Relaxed surfaces of TiCo3 (Pm-3m)

Miller indices refer to the conventional cell with roughly a = 3.6 Å. A slab's termination, or an adsorbate's site, needn't be the most stable one. Unless it was free, the lattice is the bulk crystal's, which may come from another functional.

A (111) slab (15 Co and 5 Ti atoms, net moment 15.2 μB), relaxed in r2SCAN:
20
Lattice="5.0728 0 0 2.5364 4.3931 0 0 0 22.9838" pbc="T T F"
Ti 5.073 2.929 7.325
Co 1.248 0.721 7.399
Co 3.825 0.721 7.399
Co 2.536 2.952 7.399
Ti 2.536 1.464 9.375
Co 5.073 1.478 9.412
Co 3.817 3.654 9.412
Co 6.329 3.654 9.412
Ti 0 0 11.492
Co 2.536 0 11.492
Co 1.268 2.197 11.492
Co 3.805 2.197 11.492
Co 1.28 0.739 13.571
Co 3.792 0.739 13.571
Co 2.536 2.915 13.571
Ti 5.073 2.929 13.608
Co 5.073 1.441 15.585
Co 3.784 3.673 15.585
Co 6.361 3.673 15.585
Ti 2.536 1.464 15.659

A (111) slab with H2O added as an adsorbate (45 Co, 2 H, 1 O and 15 Ti atoms, net moment 46.2 μB), relaxed in r2SCAN with the first 36 atoms held:
63
Lattice="7.6092 4.3931 0 0 8.7863 0 0 0 22.9838" pbc="T T F"
Co 1.248 0.721 6.149
Ti 0 2.929 6.075
Ti 5.073 2.929 6.075
Co 2.536 2.952 6.149
Co 1.288 5.114 6.149
Co 3.784 5.114 6.149
Co 6.361 5.114 6.149
Co 0 7.345 6.149
Ti 2.536 7.322 6.075
Co 5.073 7.345 6.149
Co 3.825 9.507 6.149
Co 6.321 9.507 6.149
Ti 2.536 1.464 8.125
Ti 0 5.858 8.125
Ti 5.073 5.858 8.125
Co 0 1.478 8.162
Co 1.256 3.654 8.162
Co 3.817 3.654 8.162
Co 6.329 3.654 8.162
Co 2.536 5.871 8.162
Co 1.28 8.047 8.162
Co 3.792 8.047 8.162
Co 6.353 8.047 8.162
Co 5.073 10.265 8.162
Ti 0 0 10.242
Co 1.268 2.197 10.242
Co 3.805 2.197 10.242
Co 0 4.393 10.242
Ti 2.536 4.393 10.242
Co 5.073 4.393 10.242
Co 1.268 6.59 10.242
Co 3.805 6.59 10.242
Co 6.341 6.59 10.242
Co 2.536 8.786 10.242
Ti 5.073 8.786 10.242
Co 6.341 10.983 10.242
Ti 0.003 2.882 12.339
Co 2.521 2.918 12.322
Ti 5.034 2.954 12.34
Co 3.806 5.147 12.322
Co 6.324 5.118 12.322
Ti 2.575 7.344 12.343
Co 5.09 7.31 12.317
Co 1.288 9.509 12.322
Co 3.803 9.539 12.318
Co 1.231 5.148 12.369
Co 0.001 7.278 12.368
Co 6.385 9.544 12.365
Co 0.001 1.431 14.343
Co 1.276 3.684 14.33
Co 3.775 3.679 14.343
Co 2.52 5.838 14.327
Co 1.243 8.05 14.327
Co 3.842 8.075 14.339
Co 6.335 8.075 14.314
Co 5.089 10.234 14.316
Co 6.366 12.442 14.33
Ti 2.539 1.466 14.386
Ti 5.075 5.858 14.386
Ti 0.002 5.86 14.77
O 7.326 10.08 16.895
H 7.22 9.133 17.075
H 6.468 10.491 17.083

A (111) slab with NH3 added as an adsorbate (45 Co, 3 H, 1 N and 15 Ti atoms, net moment 46.2 μB), relaxed in r2SCAN with the first 36 atoms held:
64
Lattice="7.6092 4.3931 0 0 8.7863 0 0 0 22.9838" pbc="T T F"
Co 1.248 0.721 6.149
Ti 0 2.929 6.075
Ti 5.073 2.929 6.075
Co 2.536 2.952 6.149
Co 1.288 5.114 6.149
Co 3.784 5.114 6.149
Co 6.361 5.114 6.149
Co 0 7.345 6.149
Ti 2.536 7.322 6.075
Co 5.073 7.345 6.149
Co 3.825 9.507 6.149
Co 6.321 9.507 6.149
Ti 2.536 1.464 8.125
Ti 0 5.858 8.125
Ti 5.073 5.858 8.125
Co 0 1.478 8.162
Co 1.256 3.654 8.162
Co 3.817 3.654 8.162
Co 6.329 3.654 8.162
Co 2.536 5.871 8.162
Co 1.28 8.047 8.162
Co 3.792 8.047 8.162
Co 6.353 8.047 8.162
Co 5.073 10.265 8.162
Ti 0 0 10.242
Co 1.268 2.197 10.242
Co 3.805 2.197 10.242
Co 0 4.393 10.242
Ti 2.536 4.393 10.242
Co 5.073 4.393 10.242
Co 1.268 6.59 10.242
Co 3.805 6.59 10.242
Co 6.341 6.59 10.242
Co 2.536 8.786 10.242
Ti 5.073 8.786 10.242
Co 6.341 10.983 10.242
Ti 0 2.884 12.341
Co 2.521 2.916 12.32
Ti 5.034 2.951 12.341
Co 3.808 5.145 12.32
Co 6.323 5.118 12.32
Ti 2.575 7.344 12.341
Co 5.089 7.31 12.32
Co 1.287 9.511 12.32
Co 3.802 9.538 12.32
Co 1.23 5.147 12.366
Co 0 7.276 12.366
Co 6.381 9.541 12.365
Co 0.001 1.429 14.343
Co 1.276 3.685 14.326
Co 3.775 3.678 14.342
Co 2.52 5.84 14.326
Co 1.244 8.048 14.326
Co 3.836 8.071 14.343
Co 6.334 8.078 14.326
Co 5.09 10.232 14.326
Co 6.366 12.442 14.326
Ti 2.537 1.464 14.386
Ti 5.074 5.857 14.386
Ti 7.608 10.25 14.774
N 7.599 10.257 16.974
H 0.81 5.387 17.335
H 6.77 9.785 17.323
H 7.599 11.211 17.323

A (111) slab (45 Co and 15 Ti atoms, net moment 46 μB), relaxed in r2SCAN with the first 36 atoms held:
60
Lattice="7.6092 4.3931 0 0 8.7863 0 0 0 22.9838" pbc="T T F"
Co 1.248 0.721 6.149
Ti 0 2.929 6.075
Ti 5.073 2.929 6.075
Co 2.536 2.952 6.149
Co 1.288 5.114 6.149
Co 3.784 5.114 6.149
Co 6.361 5.114 6.149
Co 0 7.345 6.149
Ti 2.536 7.322 6.075
Co 5.073 7.345 6.149
Co 3.825 9.507 6.149
Co 6.321 9.507 6.149
Ti 2.536 1.464 8.125
Ti 0 5.858 8.125
Ti 5.073 5.858 8.125
Co 0 1.478 8.162
Co 1.256 3.654 8.162
Co 3.817 3.654 8.162
Co 6.329 3.654 8.162
Co 2.536 5.871 8.162
Co 1.28 8.047 8.162
Co 3.792 8.047 8.162
Co 6.353 8.047 8.162
Co 5.073 10.265 8.162
Ti 0 0 10.242
Co 1.268 2.197 10.242
Co 3.805 2.197 10.242
Co 0 4.393 10.242
Ti 2.536 4.393 10.242
Co 5.073 4.393 10.242
Co 1.268 6.59 10.242
Co 3.805 6.59 10.242
Co 6.341 6.59 10.242
Co 2.536 8.786 10.242
Ti 5.073 8.786 10.242
Co 6.341 10.983 10.242
Co 2.535 2.913 12.319
Co 1.256 5.133 12.32
Co 3.818 5.134 12.319
Co 6.327 5.132 12.319
Co 0 7.306 12.32
Co 5.074 7.306 12.319
Co 1.282 9.525 12.319
Co 3.792 9.527 12.319
Co 6.355 9.526 12.319
Ti 0 2.926 12.36
Ti 5.071 2.93 12.36
Ti 2.538 7.323 12.36
Co 0.001 1.44 14.336
Co 1.29 3.672 14.335
Co 3.784 3.673 14.335
Co 6.362 3.674 14.334
Co 2.538 5.834 14.335
Co 1.248 8.066 14.335
Co 3.826 8.065 14.336
Co 6.32 8.065 14.335
Co 5.072 10.226 14.334
Ti 2.537 1.464 14.405
Ti 5.074 5.857 14.405
Ti 7.608 10.25 14.411
